Relaxed structures from a DFT study of these cases:
- an O vacancy near the interface of amorphous Al2O3 on amorphous In3GaZn2O8
- an O vacancy with added H near the interface of amorphous Al2O3 on amorphous In3GaZn2O8

They can include metastable forms and reference structures, such as a clean host or a free molecule. Learned potentials proposed many of the starting structures, and made any amorphous part.

A periodic cell (Al52Ga10HIn30O157Zn20, net moment 1 μB), relaxed in r2SCAN:
270
Lattice="11 0 0 0 11 0 0 0 26.1985" pbc="T T T"
O 7.528 9.503 0.238
O 0.299 10.059 0.196
In 8.184 3.541 0.45
O 5.488 7.165 0.57
In 2.522 3.748 0.696
Zn 3.585 0.344 0.778
Zn 6.978 0.276 0.843
O 9.198 5.199 0.998
Ga 5.695 5.287 1.072
In 3.425 7.465 1.105
O 1.281 7.733 1.138
In 9.379 9.099 1.086
O 5.957 3.186 1.163
O 3.825 5.228 1.428
In 0.072 6.018 1.437
Zn 0.011 2.396 1.645
O 9.14 2.23 1.706
O 3.249 9.673 1.727
O 3.26 2.03 1.913
Zn 1.313 9.72 1.962
O 0.99 3.974 2.264
O 5.839 0.124 2.407
O 9.44 7.489 2.406
O 0.835 0.774 2.567
O 8.835 10.526 2.561
O 6.512 5.658 2.744
Zn 8.448 5.735 2.731
In 5.3 2.115 2.817
O 3.903 7.27 3.159
Zn 4.118 5.213 3.443
Ga 10.294 0.069 3.547
Ga 2.314 1.521 3.48
Zn 8.851 2.727 3.547
O 0.56 6.502 3.61
O 0.231 9.427 3.635
In 4.264 9.45 3.572
O 7.141 1.968 3.944
O 9.427 4.508 4.011
Ga 10.19 7.728 4.129
O 4.703 3.544 4.209
O 6.148 8.92 4.176
In 7.248 10.701 4.153
O 3.564 0.382 4.263
In 0.634 4.428 4.331
Zn 2.294 7.126 4.317
O 10.036 1.515 4.605
In 6.42 6.897 4.595
O 2.635 5.29 4.828
O 1.761 2.575 4.884
O 8.543 7.133 5.016
O 2.945 8.723 5.229
Zn 1.174 9.487 5.385
O 8.869 10.167 5.545
In 6.312 2.883 5.641
O 6.848 5 5.685
O 10.856 8.086 5.906
O 6.346 0.478 5.992
Zn 4.309 0.491 6.053
In 8.954 4.997 6.074
In 3.147 3.895 6.195
O 0.098 4.833 6.322
O 5.15 6.936 6.28
In 9.154 1.044 6.479
Zn 1.187 1.581 6.526
O 4.511 2.367 6.609
O 8.138 2.956 6.753
In 8.889 8.42 6.856
O 1.207 10.65 6.872
Zn 0.389 6.559 7.088
In 3.877 8.257 7.144
Zn 5.865 5.487 7.328
O 10.625 1.939 7.539
O 4.295 10.306 7.633
O 2.12 2.846 7.732
O 9.364 6.437 7.667
O 1.784 7.753 7.892
O 7.168 8.749 7.996
In 6.428 10.761 8.018
O 4.176 4.711 8.076
Ga 0.935 9.467 8.227
O 8.355 0.557 8.395
In 3.997 2.545 8.696
O 10.177 9.158 8.807
O 5.946 1.708 8.92
In 7.788 2.774 8.858
O 6.836 4.822 8.924
In 0.377 3.03 9.085
Zn 8.642 5.604 9.261
O 4.369 8.029 9.263
O 9.455 3.861 9.725
Zn 2.296 7.495 9.835
In 6.565 8.152 9.916
O 1.806 9.663 9.855
In 3.938 10.124 9.871
O 3.227 1.104 10.017
In 4.833 5.204 10.049
In 9.259 0.065 10.189
Ga 10.173 8.044 10.349
O 6.063 10.199 10.253
O 10.818 1.383 10.435
O 1.812 3.719 10.409
O 8.518 7.193 10.439
Zn 1.451 0.436 10.662
O 4.636 3.251 10.722
O 0.55 6.903 10.653
Zn 5.97 1.686 10.926
O 7.958 1.688 10.9
O 3.216 6.292 11.079
O 6.034 6.474 11.182
Ga 2.997 2.703 11.537
O 9.881 9.499 11.547
In 9.29 2.951 11.844
In 1.444 5.29 11.854
O 3.75 9.507 11.999
Zn 7.887 6.373 12.159
O 2.107 1.242 12.33
In 4.505 7.462 12.305
O 10.822 4.077 12.506
Zn 5.579 10.33 12.642
O 5.303 1.206 12.671
O 7.999 4.527 12.681
O 6.279 8.552 12.697
O 2.884 4.025 12.836
O 10.036 1.417 13.327
Ga 9.96 8.916 13.306
Ga 0.857 1.411 13.614
O 8.734 7.516 13.554
In 2.49 9.476 13.637
O 0.663 8.354 13.754
O 3.422 7.543 14.021
O 1.021 5.623 14.13
Ga 5.893 1.954 14.206
Al 0.034 4.203 14.228
O 5.623 3.82 14.251
Al 7.4 4.156 14.274
Zn 3.796 4.42 14.37
O 7.691 2.395 14.507
In 7.186 8.575 14.564
O 1.319 10.919 14.592
O 6.38 10.508 14.654
O 1.001 2.84 14.755
O 9.415 9.897 14.819
Al 0.81 7.088 14.984
In 9.174 1.068 15.216
O 9.622 4.412 15.299
O 7.324 5.589 15.42
O 3.112 9.395 15.741
Al 3.667 7.644 15.845
O 4.066 5.77 15.882
O 10.256 7.252 15.885
O 5.668 7.662 15.938
O 5.261 1.56 15.957
Al 9.015 5.978 15.976
Al 6.173 0.068 16.289
O 3.05 3.528 16.278
O 1.963 6.925 16.285
Al 9.795 8.954 16.311
Al 1.849 10.516 16.268
Al 5.77 5.847 16.39
Al 1.295 2.619 16.513
O 8.109 8.439 16.63
O 10.461 2.023 16.711
Al 2.413 5.204 16.68
O 7.859 0.378 16.794
O 2.142 1.127 16.872
O 0.31 9.722 16.945
Al 4.569 2.874 16.953
O 0.725 4.318 17.037
Al 9.843 3.638 17.203
O 5.747 4.193 17.235
O 5.514 9.855 17.386
Al 6.547 8.293 17.456
O 8.962 5.231 17.608
O 8.082 2.923 17.71
O 3.909 7.751 17.884
Al 7.326 4.492 18.019
O 6.651 6.39 18.002
O 2.6 10.262 18.249
Al 7.93 1.284 18.302
Al 4.098 9.415 18.333
O 2.595 5.305 18.445
O 4.218 2.079 18.466
Al 2.579 1.146 18.703
Al 0.842 9.634 18.679
O 1.461 2.571 18.778
Al 2.721 6.972 18.934
Al 1.135 4.373 19.027
O 6.472 0.692 19.143
O 10.237 3.516 19.083
O 1.345 8.024 19.187
O 6.81 8.611 19.218
O 9.308 0.922 19.348
O 10.126 9.098 19.261
O 0.095 5.798 19.415
O 0.751 0.217 19.546
Al 10.882 1.87 19.462
H 7.641 4.582 19.685
Al 7.183 6.942 19.678
Al 9.518 5.042 19.799
Al 10.653 7.463 19.882
Al 5.075 1.624 19.972
O 8.872 6.744 19.976
O 4.526 9.403 20.136
Al 6.35 10.082 20.249
Al 9.449 10.386 20.239
O 3.338 0.934 20.401
O 3.446 6.771 20.548
O 5.958 6.302 20.812
O 1.787 4.324 20.884
O 5.904 2.948 20.979
O 7.933 10.242 21.045
O 0.387 1.933 21.232
Al 4.802 7.771 21.312
Al 0.895 0.224 21.444
O 5.553 0.437 21.359
O 9.751 4.663 21.54
O 2.031 9.863 21.527
Al 3.75 10.52 21.46
Al 5.869 4.665 21.566
Al 2.833 5.536 21.638
O 0.061 7.479 21.604
O 10.36 10.428 21.724
O 6.166 8.748 21.939
Al 1.288 3.121 22.079
Al 6.481 1.705 22.345
O 4.204 4.59 22.285
Al 1.627 8.207 22.383
Al 0.008 5.801 22.476
O 3.57 8.302 22.563
Al 7.5 9.613 22.642
O 8.129 2.34 22.702
O 1.785 6.351 22.776
O 7.099 4.882 22.87
O 2.655 2.423 23.031
Al 8.777 4.175 22.96
O 0.533 4.089 23.306
O 3.937 10.942 23.267
O 0.944 0.426 23.411
Al 10.392 10.046 23.43
O 6.928 0.105 23.524
O 8.917 8.943 23.469
Al 4.019 3.387 23.585
O 5.511 2.442 23.679
O 9.671 5.918 23.677
O 0.68 8.834 23.847
Al 2.577 0.839 23.869
O 4.966 6.471 23.968
Al 4.08 7.921 24.2
Al 8.567 1.626 24.291
Al 6.492 5.801 24.289
Al 9.166 7.413 24.404
Al 5.35 10.814 24.355
O 9.782 0.365 24.572
O 9.299 3.405 24.602
O 5.314 9.111 24.811
O 7.485 7.152 24.867
Al 0.037 3.846 24.974
O 3.937 3.386 25.342
O 2.746 8.028 25.321
Al 0.48 0.602 25.387
O 2.299 0.587 25.545
O 7.414 1.817 25.636
Al 5.632 2.592 25.611
O 6.509 4.627 25.596
Al 0.953 8.404 25.613
O 5.134 0.784 25.818
O 10.204 7.763 25.769
Al 6.481 8.254 25.848
O 0.411 2.327 25.861
O 0.98 4.959 25.957

A periodic cell (Al52Ga10HIn30O157Zn20, charge +1), relaxed in r2SCAN:
270
Lattice="11 0 0 0 11 0 0 0 26.1985" pbc="T T T"
O 7.532 9.452 0.226
O 0.338 10.039 0.2
In 8.21 3.537 0.471
O 5.518 7.114 0.595
In 2.567 3.727 0.672
Zn 6.981 0.239 0.796
Zn 3.623 0.333 0.793
O 9.225 5.195 1.014
O 5.997 3.17 1.148
Ga 5.726 5.253 1.072
In 3.444 7.429 1.11
In 9.393 9.078 1.077
O 1.292 7.718 1.156
O 3.856 5.193 1.435
In 0.104 5.995 1.445
Zn 0.053 2.395 1.622
O 9.184 2.221 1.705
O 3.278 9.65 1.724
O 3.293 2.019 1.911
Zn 1.34 9.694 1.962
O 1.028 3.968 2.258
O 5.867 0.108 2.387
O 9.466 7.481 2.412
O 0.87 0.776 2.555
O 8.863 10.505 2.554
Zn 8.477 5.729 2.749
In 5.342 2.097 2.801
O 6.542 5.628 2.751
O 3.922 7.246 3.163
Zn 4.14 5.18 3.447
Ga 10.33 0.068 3.515
Ga 2.345 1.52 3.483
Zn 8.882 2.704 3.55
O 0.581 6.49 3.62
O 0.262 9.427 3.64
In 4.277 9.426 3.576
O 7.172 1.946 3.94
O 9.455 4.483 4.017
Ga 10.212 7.723 4.132
O 4.736 3.51 4.192
O 6.164 8.907 4.174
In 7.272 10.687 4.152
O 3.576 0.359 4.26
In 0.66 4.413 4.327
Zn 2.314 7.106 4.322
O 10.055 1.482 4.606
In 6.443 6.88 4.592
O 2.667 5.269 4.83
O 1.78 2.563 4.891
O 8.562 7.117 5.01
O 2.952 8.707 5.232
Zn 1.188 9.486 5.399
In 6.318 2.863 5.634
O 8.858 10.152 5.572
O 6.871 4.985 5.68
O 10.865 8.085 5.906
O 6.349 0.474 5.982
Zn 4.319 0.485 6.051
In 8.978 4.965 6.079
In 3.136 3.898 6.233
O 0.133 4.842 6.31
O 5.156 6.91 6.261
In 9.188 1.028 6.492
Zn 1.187 1.594 6.548
O 4.508 2.365 6.605
O 8.136 2.933 6.746
In 8.903 8.401 6.869
O 1.165 10.661 6.88
Zn 0.402 6.561 7.086
In 3.901 8.235 7.143
Zn 5.884 5.471 7.32
O 10.613 2.05 7.5
O 4.313 10.278 7.605
O 9.377 6.408 7.661
O 2.129 2.837 7.767
O 1.803 7.75 7.885
O 7.178 8.721 7.993
In 6.454 10.745 8.002
O 4.181 4.713 8.067
Ga 0.945 9.465 8.237
O 8.386 0.539 8.402
In 4.016 2.526 8.704
O 10.191 9.124 8.786
O 5.971 1.71 8.899
In 7.804 2.772 8.857
O 6.842 4.814 8.913
In 0.383 3.028 9.125
Zn 8.643 5.599 9.265
O 4.403 8.007 9.251
O 9.448 3.857 9.748
Zn 2.269 7.493 9.841
In 6.584 8.163 9.94
O 1.827 9.633 9.858
In 3.968 10.083 9.862
O 3.288 1.046 9.978
In 4.81 5.216 10.041
In 9.277 0.093 10.216
O 6.091 10.215 10.188
O 10.892 1.327 10.361
O 1.801 3.774 10.439
O 8.513 7.195 10.425
Ga 10.163 8.052 10.352
Zn 1.539 0.446 10.663
O 4.62 3.256 10.711
O 0.527 6.903 10.661
Zn 5.956 1.603 10.89
O 7.964 1.694 10.888
O 3.199 6.31 11.072
O 6.031 6.465 11.159
O 9.871 9.518 11.526
Ga 3 2.814 11.587
In 9.213 2.988 11.899
In 1.403 5.329 11.914
O 3.752 9.528 12.007
Zn 7.884 6.392 12.163
O 2.124 1.342 12.312
In 4.509 7.466 12.292
O 10.803 4.049 12.528
O 6.273 8.568 12.638
O 5.339 1.242 12.665
O 8.006 4.576 12.733
Zn 5.535 10.348 12.772
O 2.914 4.129 12.88
O 10.012 1.379 13.255
Ga 9.94 8.965 13.305
O 8.718 7.575 13.504
Ga 0.834 1.451 13.573
In 2.462 9.434 13.625
O 0.63 8.352 13.754
O 3.43 7.507 14.008
O 0.916 5.648 14.123
Ga 5.918 2.091 14.153
O 5.7 3.93 14.304
Al 10.927 4.234 14.266
Al 7.533 4.244 14.398
Zn 3.883 4.574 14.37
O 7.725 2.436 14.489
O 1.303 10.934 14.516
In 7.137 8.494 14.562
O 6.367 10.445 14.636
O 0.867 2.843 14.768
O 9.421 9.933 14.819
Al 0.748 7.099 15.011
In 9.177 1.079 15.184
O 9.469 4.45 15.31
O 7.314 5.698 15.496
O 3.069 9.402 15.703
Al 3.678 7.654 15.848
O 5.252 1.594 15.859
O 10.211 7.273 15.917
O 5.633 7.71 15.932
O 4.094 5.788 15.951
Al 6.145 0.095 16.23
O 2.992 3.541 16.225
Al 8.962 6.014 16.176
Al 1.802 10.536 16.206
O 1.958 6.927 16.256
Al 9.76 8.983 16.31
Al 1.205 2.657 16.522
Al 5.81 5.855 16.526
O 8.083 8.477 16.636
O 10.334 2.074 16.745
Al 2.402 5.21 16.674
O 7.828 0.419 16.751
O 2.028 1.141 16.833
Al 4.494 2.863 16.871
O 0.285 9.749 16.925
O 0.694 4.357 17.028
Al 9.699 3.652 17.316
O 5.64 4.178 17.346
O 5.484 9.917 17.364
Al 6.508 8.357 17.46
O 9.032 5.27 17.759
O 7.971 2.917 17.945
O 3.878 7.819 17.879
O 6.543 6.557 18.042
O 2.584 10.302 18.224
Al 7.944 1.212 18.304
O 4.181 1.97 18.334
Al 4.085 9.479 18.323
O 2.587 5.328 18.435
Al 2.534 1.15 18.658
O 1.443 2.592 18.748
Al 6.809 4.011 18.652
Al 0.831 9.676 18.655
Al 2.699 7.004 18.901
Al 1.114 4.397 19.005
O 6.466 0.689 19.135
O 10.24 3.531 19.119
O 1.343 8.075 19.178
O 6.854 8.741 19.224
O 10.133 9.148 19.267
O 9.32 0.906 19.362
O 0.133 5.845 19.448
Al 10.881 1.891 19.479
O 0.777 0.249 19.551
Al 7.215 7.043 19.635
Al 9.497 5.14 19.673
H 7.663 4.848 19.802
Al 5.065 1.707 19.868
Al 10.671 7.514 19.885
O 8.9 6.857 19.974
O 4.535 9.514 20.146
O 5.875 3.4 20.179
Al 6.368 10.164 20.255
Al 9.441 10.392 20.274
O 3.348 1.016 20.379
O 3.454 6.813 20.509
O 5.982 6.46 20.816
O 1.817 4.313 20.85
O 7.928 10.321 21.12
O 0.394 1.941 21.247
Al 4.783 7.848 21.273
Al 0.902 0.235 21.447
O 5.602 0.708 21.354
Al 5.899 4.782 21.407
Al 3.73 10.616 21.428
O 9.746 4.716 21.47
O 2.063 9.893 21.535
Al 2.865 5.536 21.568
O 0.079 7.529 21.611
O 10.379 10.429 21.743
O 6.11 8.848 21.947
Al 1.323 3.133 22.055
O 4.27 4.559 22.169
Al 0.016 5.811 22.398
Al 1.653 8.206 22.377
Al 6.603 1.472 22.592
O 3.567 8.251 22.584
O 8.176 2.276 22.736
O 1.801 6.325 22.72
Al 7.509 9.563 22.66
O 7.101 4.853 22.781
Al 8.82 4.229 22.91
O 2.698 2.458 23.026
O 3.962 10.954 23.24
O 0.532 4.089 23.267
O 0.983 0.445 23.424
Al 10.413 10.027 23.439
Al 4.082 3.425 23.541
O 8.937 8.924 23.474
O 5.576 2.481 23.632
O 9.681 5.912 23.636
O 6.864 10.976 23.592
Al 2.616 0.877 23.863
O 0.714 8.836 23.858
O 4.934 6.343 24.013
Al 6.504 5.737 24.242
Al 4.056 7.802 24.202
Al 8.736 1.716 24.352
Al 9.175 7.387 24.393
Al 5.288 10.694 24.398
O 9.827 0.351 24.592
O 9.346 3.45 24.595
O 7.476 7.117 24.813
Al 0.095 3.855 24.946
O 5.261 9.01 24.851
O 3.988 3.375 25.309
O 2.737 7.935 25.334
Al 0.541 0.579 25.378
O 2.358 0.581 25.541
O 7.472 1.81 25.611
Al 5.684 2.592 25.578
O 6.561 4.585 25.571
Al 0.965 8.373 25.617
O 5.17 0.766 25.799
O 0.445 2.319 25.833
O 10.211 7.741 25.762
Al 6.489 8.191 25.846
O 1.027 4.95 25.953

A periodic cell (Al52Ga10HIn30O157Zn20, charge +3), relaxed in r2SCAN:
270
Lattice="11 0 0 0 11 0 0 0 26.1985" pbc="T T T"
O 0.274 10.011 0.209
O 7.534 9.47 0.304
O 5.414 7.072 0.384
In 8.153 3.525 0.501
In 2.499 3.724 0.73
Zn 3.586 0.345 0.799
Zn 7.017 0.255 0.909
O 9.171 5.185 0.978
Ga 5.661 5.251 1.072
In 3.421 7.453 1.063
O 1.315 7.7 1.09
In 9.393 9.074 1.111
O 5.989 3.193 1.19
O 3.802 5.207 1.435
In 0.055 6.013 1.43
O 9.124 2.193 1.714
Zn 10.989 2.387 1.687
O 3.252 9.652 1.705
O 3.262 2.025 1.928
Zn 1.323 9.704 1.958
O 0.964 3.966 2.269
O 5.832 0.112 2.441
O 9.454 7.452 2.398
O 0.831 0.754 2.568
O 8.823 10.52 2.562
O 6.504 5.714 2.701
Zn 8.438 5.72 2.73
In 5.291 2.105 2.839
O 3.927 7.272 3.114
Zn 4.11 5.219 3.443
Ga 2.303 1.51 3.483
In 4.28 9.455 3.545
Ga 10.279 0.05 3.564
Zn 8.855 2.724 3.558
O 0.572 6.496 3.588
O 0.218 9.405 3.601
O 7.142 1.972 3.941
O 9.424 4.509 4.005
Ga 10.195 7.707 4.12
O 4.714 3.56 4.209
O 6.148 8.923 4.191
In 7.247 10.701 4.169
O 3.577 0.388 4.25
In 0.635 4.43 4.336
Zn 2.309 7.123 4.268
O 10.045 1.517 4.602
In 6.419 6.9 4.586
O 2.632 5.297 4.824
O 1.764 2.581 4.871
O 8.541 7.135 4.998
O 2.947 8.725 5.175
Zn 1.174 9.473 5.345
O 8.894 10.182 5.52
In 6.325 2.896 5.637
O 6.855 5.008 5.675
O 10.854 8.085 5.886
Zn 4.318 0.515 6.036
O 6.363 0.5 5.994
In 8.952 5.011 6.072
In 3.16 3.898 6.181
O 5.117 6.908 6.235
O 0.088 4.835 6.322
In 9.153 1.054 6.476
Zn 1.192 1.579 6.507
O 4.532 2.381 6.609
O 8.144 2.969 6.755
In 8.895 8.431 6.83
O 1.218 10.649 6.813
Zn 0.387 6.562 7.08
In 3.866 8.259 7.08
Zn 5.85 5.486 7.311
O 10.639 1.898 7.545
O 4.3 10.311 7.593
O 2.126 2.847 7.698
O 9.357 6.455 7.656
O 1.777 7.774 7.841
O 7.145 8.767 7.909
In 6.421 10.789 8.013
O 4.174 4.72 8.075
Ga 0.911 9.481 8.17
O 8.345 0.564 8.389
In 3.994 2.569 8.692
O 10.157 9.19 8.769
In 7.776 2.792 8.854
O 6.823 4.875 8.928
O 5.943 1.72 8.95
In 0.378 3.041 9.052
O 4.359 8.017 9.171
Zn 8.659 5.618 9.266
O 9.452 3.868 9.678
Zn 2.294 7.534 9.786
In 6.54 8.092 9.777
O 1.784 9.685 9.79
In 3.901 10.126 9.786
O 3.229 1.114 9.993
In 4.826 5.242 10.05
In 9.28 0.1 10.166
O 6.04 10.115 10.218
O 1.831 3.742 10.338
Ga 10.158 8.083 10.319
O 10.828 1.411 10.429
O 8.501 7.233 10.408
Zn 1.453 0.442 10.638
O 0.537 6.939 10.572
O 4.623 3.289 10.723
O 7.962 1.709 10.891
Zn 5.982 1.848 10.98
O 3.224 6.346 11.039
O 6.013 6.562 11.183
Ga 2.964 2.718 11.51
O 9.877 9.537 11.524
In 9.299 2.971 11.825
In 1.454 5.346 11.755
O 3.696 9.506 11.909
Zn 7.88 6.477 12.171
O 2.113 1.23 12.311
In 4.484 7.508 12.318
Zn 5.603 10.329 12.265
O 10.841 4.111 12.405
O 7.95 4.573 12.537
O 5.372 1.133 12.659
O 2.844 4.059 12.771
O 6.204 8.646 12.826
O 10.059 1.459 13.324
Ga 9.972 8.987 13.305
Ga 0.867 1.413 13.602
O 8.703 7.627 13.565
In 2.533 9.566 13.645
O 0.671 8.454 13.786
Al 7.206 4.139 14.046
O 1.062 5.727 13.973
O 3.393 7.64 14.018
O 5.519 3.654 14.119
Al 0.169 4.254 14.092
Ga 5.973 1.754 14.265
O 7.714 2.489 14.444
Zn 3.739 4.275 14.354
In 7.188 8.788 14.608
O 1.139 2.904 14.665
O 1.398 10.992 14.651
Al 0.83 7.116 14.945
O 9.492 9.969 14.855
O 6.792 10.849 14.854
In 9.122 1.123 15.193
O 7.308 5.574 15.175
O 9.88 4.496 15.261
O 4.082 5.785 15.802
Al 8.984 5.93 15.771
Al 3.689 7.683 15.823
O 3.179 9.447 15.81
O 10.235 7.221 15.86
O 5.689 7.722 15.864
O 5.2 1.511 16.018
Al 5.795 5.873 16.187
O 3.095 3.537 16.302
O 1.978 6.925 16.258
Al 9.836 8.937 16.292
Al 1.868 10.525 16.332
Al 1.381 2.631 16.398
Al 6.336 0.239 16.511
O 10.499 2.135 16.583
O 8.124 8.583 16.644
Al 2.535 5.266 16.714
O 7.866 1.038 17.002
O 2.086 1.153 16.979
Al 4.566 2.821 17.009
Al 10.137 3.807 17.045
O 5.81 4.107 17.042
O 0.343 9.661 16.988
O 0.892 4.316 17.118
O 8.804 4.989 17.388
O 5.674 9.876 17.416
Al 6.598 8.194 17.484
O 6.584 6.364 17.794
O 3.971 7.774 17.885
Al 7.158 4.71 17.972
Al 4.148 9.472 18.224
O 2.586 10.234 18.263
O 2.761 5.357 18.501
O 4.153 2.06 18.569
Al 7.912 1.569 18.653
Al 0.887 9.54 18.715
Al 2.5 1.103 18.803
O 10.025 3.356 18.927
O 1.448 2.581 18.984
O 7.472 3.358 19.136
Al 1.384 4.369 19.078
Al 2.942 7.01 19.088
O 6.432 0.776 19.19
O 6.925 8.553 19.226
O 1.407 7.907 19.273
O 10.152 8.979 19.305
O 0.12 5.621 19.388
O 9.299 0.898 19.475
Al 10.865 1.851 19.524
O 0.741 0.166 19.564
Al 9.611 4.827 19.848
Al 10.68 7.311 19.803
H 6.8 3.189 19.879
O 8.819 6.449 19.89
O 4.619 9.581 19.957
Al 6.352 10.141 20.02
Al 4.92 1.501 20.091
Al 7.302 7.2 20.293
Al 9.452 10.302 20.253
O 3.223 0.829 20.549
O 3.616 6.724 20.739
O 6.056 5.965 20.758
O 5.869 2.844 21.03
O 1.822 4.334 20.959
O 7.877 10.188 21.005
O 0.352 1.882 21.299
O 5.548 0.334 21.4
Al 0.942 0.157 21.453
Al 3.8 10.256 21.523
O 9.75 4.498 21.574
O 10.869 7.318 21.563
O 1.987 9.668 21.558
Al 5.824 4.494 21.7
O 10.371 10.349 21.732
Al 2.846 5.522 21.754
Al 5.076 7.318 21.763
O 6.734 8.089 21.835
Al 1.279 3.08 22.107
Al 1.275 8.182 22.318
Al 6.487 1.529 22.423
O 4.172 4.504 22.421
O 4.133 8.661 22.442
Al 10.971 5.716 22.508
Al 7.534 9.505 22.602
O 8.101 2.273 22.751
O 1.779 6.479 22.758
O 7.07 4.81 22.943
Al 8.74 4.13 23.012
O 2.587 2.361 23.091
O 0.594 4.13 23.331
O 0.927 0.323 23.415
O 3.919 10.95 23.35
O 5.038 6.652 23.548
O 8.925 8.949 23.518
Al 10.368 10.091 23.471
O 6.88 10.955 23.496
O 5.493 2.336 23.705
Al 3.978 3.241 23.652
O 9.613 5.883 23.658
O 0.551 8.767 23.846
Al 2.529 0.771 23.908
Al 4.103 8.107 24.125
Al 6.439 5.828 24.282
Al 8.623 1.669 24.353
Al 9.16 7.394 24.419
Al 5.337 10.834 24.414
O 9.789 0.384 24.631
O 9.332 3.393 24.609
O 7.461 7.143 24.864
O 5.341 9.133 24.884
Al 0.06 3.842 25.002
O 2.743 8.049 25.206
O 3.921 3.323 25.39
Al 0.462 0.587 25.48
O 2.263 0.552 25.591
O 7.418 1.819 25.641
Al 5.636 2.579 25.645
O 6.384 4.618 25.552
Al 0.935 8.361 25.595
O 10.195 7.694 25.799
O 5.16 0.779 25.892
O 0.422 2.329 25.892
Al 6.497 8.247 25.884
O 0.991 4.968 25.966
